Relaxed crystal structures

Ba6Ga2O (P21/c), relaxed in r2SCAN:
{"group": "P2_1/c", "cell": {"a": 7.72, "b": 8.075, "c": 13.543, "beta": 124.61}, "sites": [["Ba", "4e", 0.1327, 0.0209, 0.2356], ["Ba", "4e", 0.2392, 0.7153, 0.0518], ["Ba", "4e", 0.3389, 0.1908, 0.054], ["Ga", "4e", 0.2729, 0.0652, 0.7483], ["O", "2a", 0, 0, 0]]}

Ga4SnO8 (C2/m), relaxed in r2SCAN:
{"group": "C2/m", "cell": {"a": 12.133, "b": 3.093, "c": 9.591, "beta": 123.43}, "sites": [["Ga", "4i", 0.2395, 0, 0.6335], ["Ga", "4i", 0.4649, 0, 0.2932], ["Sn", "2a", 0, 0, 0], ["O", "4i", 0.1037, 0, 0.6827], ["O", "4i", 0.172, 0, 0.2278], ["O", "4i", 0.3543, 0, 0.54], ["O", "4i", 0.4372, 0, 0.0834]]}

CaGa2Sb2O7 (R32), relaxed in r2SCAN:
{"group": "R32", "cell": {"a": 5.334, "c": 23.166}, "sites": [["Ca", "3a", 0, 0, 0], ["Ga", "6c", 0, 0, 0.4221], ["Sb", "6c", 0, 0, 0.2237], ["O", "3b", 0, 0, 0.5], ["O", "18f", 0.0115, 0.6446, 0.9361]]}
